Relaxed point defects in BiRb3O3 (P213)

Each is one defect in a periodic cell, named by the atoms that it adds and removes. Nearby atoms may have rearranged, and its site needn't be the most stable one. Unless it was free, the lattice is the bulk crystal's, which may come from another functional.

Bi in place of one Rb atom (Bi9O24Rb23, charge +2), relaxed in r2SCAN+rVV10:
56
Lattice="8.6705 8.6705 0 8.6705 0 -8.6705 0 8.6705 -8.6705" pbc="T T T"
Bi 10.718 10.73 -15.173
O 6.956 8.262 -15.043
Bi 15.421 14.886 -14.914
O 13.395 14.715 -14.212
Bi 12.628 12.666 -13.281
O 11.127 10.723 -13.117
Rb 8.347 9.051 -12.635
Rb 8.936 12.666 -12.615
O 14.531 11.765 -12.54
O 8.981 6.569 -11.465
O 11.776 13.391 -11.377
Rb 6.201 6.194 -11.118
Bi 11.06 15.443 -11.122
Bi 11.002 6.689 -11.031
O 5.906 8.971 -10.788
O 14.561 9.018 -10.795
Bi 6.286 11 -10.647
Bi 14.838 11.034 -10.513
O 8.217 2.275 -10.408
Rb 11.082 10.528 -10.363
O 8.327 10.9 -10.264
O 2.27 6.885 -9.08
Rb 9.012 4.68 -8.991
O 10.879 7.063 -8.992
Rb 8.255 8.26 -9.048
Rb 8.956 13.349 -9.022
Rb 3.957 4.673 -8.323
Rb 12.62 4.69 -8.346
O 6.544 5.87 -8.324
Rb 4.669 8.311 -8.315
Rb 13.34 8.261 -8.317
O 6.496 14.567 -8.268
O 12.602 10.725 -7.157
O 4.037 10.823 -6.994
Rb 6.799 11.088 -6.813
Rb 6.666 2.409 -6.725
Bi 10.583 10.589 -6.685
O 10.157 12.617 -6.573
O 10.401 4.092 -6.466
O 7.033 8.337 -6.423
Bi 6.665 6.293 -6.3
Rb 1.897 6.652 -6.245
Rb 10.523 6.847 -6.24
O 4.626 6.394 -5.934
Rb 4.681 0.305 -4.689
Rb 3.941 3.936 -4.695
Rb 4.712 8.949 -4.679
O 10.742 10.178 -4.656
O 6.407 2.718 -4.008
Rb 0.287 3.967 -3.962
Rb 8.272 8.98 -3.97
O 9.046 6.52 -2.759
Rb 6.173 6.179 -2.444
O 2.706 4.655 -2.252
Rb 2.402 1.941 -1.937
Rb 8.274 8.269 -0.356

Bi in place of one Rb atom (Bi9O24Rb23, charge +3, atomic moments summing to 0.9 μB), loosely relaxed in r2SCAN+rVV10:
56
Lattice="8.6705 8.6705 0 8.6705 0 -8.6705 0 8.6705 -8.6705" pbc="T T T"
O 12.84 11.042 -15.405
Bi 10.803 10.806 -15.202
O 6.928 8.208 -15.022
O 10.621 12.846 -14.966
Bi 15.466 14.833 -14.941
O 13.399 14.553 -14.224
Bi 12.65 12.653 -13.36
O 11.064 10.638 -13.161
Rb 8.353 9.044 -12.639
O 14.55 11.788 -12.621
Rb 8.932 12.676 -12.604
O 8.986 6.559 -11.458
O 11.794 13.4 -11.462
Bi 11.078 15.468 -11.178
Rb 6.205 6.209 -11.135
Bi 11.011 6.684 -11.054
O 5.892 8.987 -10.787
O 14.561 9.059 -10.808
Bi 6.29 11.013 -10.663
Bi 14.832 11.076 -10.553
O 8.206 2.32 -10.42
Rb 11.092 10.513 -10.387
O 8.329 10.909 -10.278
O 2.317 6.926 -9.134
Rb 8.27 8.269 -9.07
Rb 8.996 13.359 -9.068
Rb 9.039 4.7 -8.99
O 10.91 7.069 -9.015
Rb 3.974 4.691 -8.362
Rb 12.672 4.739 -8.41
O 6.558 5.887 -8.362
Rb 13.361 8.274 -8.344
Rb 4.702 8.352 -8.302
O 6.536 14.566 -8.287
O 12.627 10.743 -7.191
Rb 6.945 11.083 -6.833
Rb 6.649 2.396 -6.744
Bi 10.606 10.607 -6.734
O 10.153 12.629 -6.598
O 7.069 8.325 -6.437
Bi 6.684 6.284 -6.334
Rb 1.933 6.649 -6.279
Rb 10.506 6.951 -6.253
O 4.648 6.408 -5.966
Rb 4.69 0.312 -4.699
Rb 3.949 3.948 -4.727
Rb 4.74 8.931 -4.676
O 10.746 10.154 -4.713
O 6.41 2.707 -4.028
Rb 0.309 3.975 -3.984
Rb 8.273 8.999 -3.987
O 9.061 6.542 -2.783
Rb 6.193 6.199 -2.482
O 2.713 4.65 -2.267
Rb 2.395 1.933 -2.023
Rb 8.284 8.284 -0.389

Bi in place of one Rb atom (Bi9O24Rb23, charge +1, atomic moments summing to 0.6 μB), loosely relaxed in r2SCAN+rVV10:
56
Lattice="8.6705 8.6705 0 8.6705 0 -8.6705 0 8.6705 -8.6705" pbc="T T T"
Bi 10.723 10.699 -15.285
O 7.033 8.32 -15.088
Bi 15.345 14.951 -14.955
O 10.614 12.783 -14.852
O 13.313 15.004 -14.483
Bi 12.503 12.565 -13.279
O 11.285 10.822 -12.992
Rb 8.383 9.059 -12.661
O 14.601 11.626 -12.588
Rb 8.939 12.633 -12.569
O 8.969 6.557 -11.463
O 11.678 13.375 -11.31
Rb 6.18 6.161 -11.144
Bi 11.046 15.429 -11.127
Bi 10.992 6.681 -11.03
O 5.897 8.949 -10.79
O 14.575 8.964 -10.786
Bi 6.269 10.981 -10.64
Bi 14.825 11.001 -10.565
O 8.208 2.289 -10.429
Rb 11.085 10.518 -10.289
O 8.308 10.879 -10.247
O 2.269 6.918 -9.081
Rb 8.233 8.235 -9.059
O 10.852 7.057 -8.995
Rb 8.96 13.357 -9.033
Rb 9.063 4.63 -8.946
Rb 3.946 4.68 -8.348
Rb 12.633 4.679 -8.298
O 6.562 5.836 -8.338
Rb 4.657 8.332 -8.295
Rb 13.332 8.252 -8.31
O 6.538 14.588 -8.325
O 12.589 10.74 -7.156
O 4.108 10.812 -6.882
Rb 6.676 2.409 -6.759
Bi 10.568 10.59 -6.699
Rb 6.809 11.104 -6.74
O 10.143 12.615 -6.58
O 7.038 8.308 -6.44
Bi 6.663 6.268 -6.313
Rb 1.857 6.668 -6.26
Rb 10.55 6.876 -6.22
O 4.62 6.363 -5.974
Rb 4.682 0.343 -4.709
Rb 3.923 3.933 -4.699
Rb 4.685 8.929 -4.676
O 10.716 10.183 -4.674
O 6.395 2.71 -4.003
Rb 0.254 3.969 -3.975
Rb 8.249 8.979 -3.975
O 9.025 6.529 -2.767
Rb 6.183 6.18 -2.436
O 2.701 4.65 -2.25
Rb 2.37 1.929 -1.944
Rb 8.303 8.323 -0.351

One Rb vacancy (Bi16O48Rb47, charge -1), relaxed in r2SCAN+rVV10:
111
Lattice="8.6705 -8.6705 -8.6705 8.6705 8.6705 -8.6705 8.6705 -8.6705 8.6705" pbc="T T T"
O 15.796 -0.365 -15.173
Rb 19.152 -1.87 -14.958
Bi 15.369 -2.369 -14.795
Rb 16.991 0.344 -12.67
Rb 17.745 -4.732 -12.605
O 17.668 -2.117 -11.425
Rb 14.873 -2.469 -11.087
O 11.419 -4.025 -10.89
O 20.115 -4.003 -10.879
O 11.511 4.644 -10.881
O 14.566 0.319 -10.804
Bi 14.972 2.35 -10.666
Bi 14.991 -6.314 -10.646
Rb 11.119 1.884 -10.574
O 17.022 -6.457 -10.239
Rb 17.701 -3.994 -9.013
O 10.869 -1.579 -9.011
Rb 16.945 -0.396 -9.045
Rb 12.615 -3.966 -8.297
O 15.238 -2.784 -8.33
Rb 13.334 -0.341 -8.331
Rb 12.603 4.715 -8.269
O 12.687 -6.552 -7.089
O 21.332 -6.588 -7.132
O 12.669 2.118 -7.101
Rb 15.467 -6.223 -6.823
Bi 10.657 -6.682 -6.681
Bi 19.306 -6.706 -6.7
Bi 10.639 1.965 -6.702
O 10.249 -4.651 -6.551
O 18.911 -4.675 -6.553
O 10.208 3.992 -6.587
O 15.759 -9.011 -6.469
O 7.099 -0.317 -6.458
O 15.73 -0.325 -6.46
Bi 6.693 -2.348 -6.314
Bi 15.305 -2.35 -6.296
Rb 19.222 -10.574 -6.221
Rb 10.513 -1.873 -6.225
Rb 19.177 -1.864 -6.129
O 13.259 -2.195 -6.019
O 13.312 -10.889 -5.92
O 21.983 -10.882 -5.829
Rb 13.373 -8.297 -4.722
Rb 22.055 -8.271 -4.736
O 10.788 -7.087 -4.65
O 19.458 -7.102 -4.67
Rb 21.328 -4.694 -4.706
Rb 4.733 0.407 -4.732
O 10.787 1.573 -4.671
Rb 12.633 3.989 -4.693
Rb 12.717 -4.621 -4.622
Rb 13.381 0.331 -4.642
O 15.144 -6.02 -4.079
Rb 16.997 -8.331 -4.004
O 6.451 -5.921 -4.028
Rb 9.042 -4.722 -3.966
Rb 17.671 -4.644 -3.958
Rb 16.885 0.348 -3.966
Rb 8.325 0.363 -3.994
O 6.459 2.775 -4.003
O 17.95 -2.015 -3.043
O 17.658 -10.804 -2.775
O 9.008 -2.099 -2.785
Rb 14.869 -11.089 -2.465
Rb 6.25 -2.466 -2.468
Bi 19.688 -10.664 -2.368
Bi 2.545 -1.969 -2.367
Bi 11.026 -10.645 -2.345
Bi 11.041 -2.03 -2.349
O 11.321 -4.077 -2.197
O 14.555 -8.332 -2.1
O 5.915 0.328 -2.118
Bi 14.972 -14.796 -1.968
Bi 14.99 -6.298 -2.032
O 14.303 0.606 -2.014
Rb 11.117 -6.823 -1.873
Rb 2.384 1.816 -1.87
Rb 11.21 1.84 -1.863
O 8.329 -6.469 -1.579
O 17.014 -6.462 -1.606
O 16.976 -15.173 -1.543
Rb 16.701 -0.639 -0.638
Rb 17.687 -3.968 -0.454
Rb 16.942 -9.045 -0.394
O 2.164 -1.546 -0.363
Rb 8.293 -0.393 -0.396
Rb 17.684 -12.67 -0.349
O 10.881 -10.24 -0.315
Rb 9.008 -4.003 -0.342
O 10.876 -1.606 -0.324
O 15.221 -11.426 0.328
Rb 12.695 -3.958 0.331
O 6.534 -2.773 0.319
Rb 13.373 -0.455 0.348
Rb 4.668 -0.35 0.345
Rb 12.607 -12.607 0.408
Rb 13.345 -9.014 0.363
O 15.324 -3.04 0.608
O 12.665 -6.553 1.571
Rb 15.47 -14.958 1.815
Rb 15.476 -6.129 1.841
Rb 6.766 -6.221 1.887
Bi 10.634 -6.701 1.967
O 10.236 -4.671 2.117
Bi 6.674 -2.367 2.349
O 13.336 -10.88 2.777
O 10.752 -7.13 3.993
Rb 12.645 -4.706 3.988
O 6.458 -5.829 4.645
Rb 9.069 -4.736 4.716
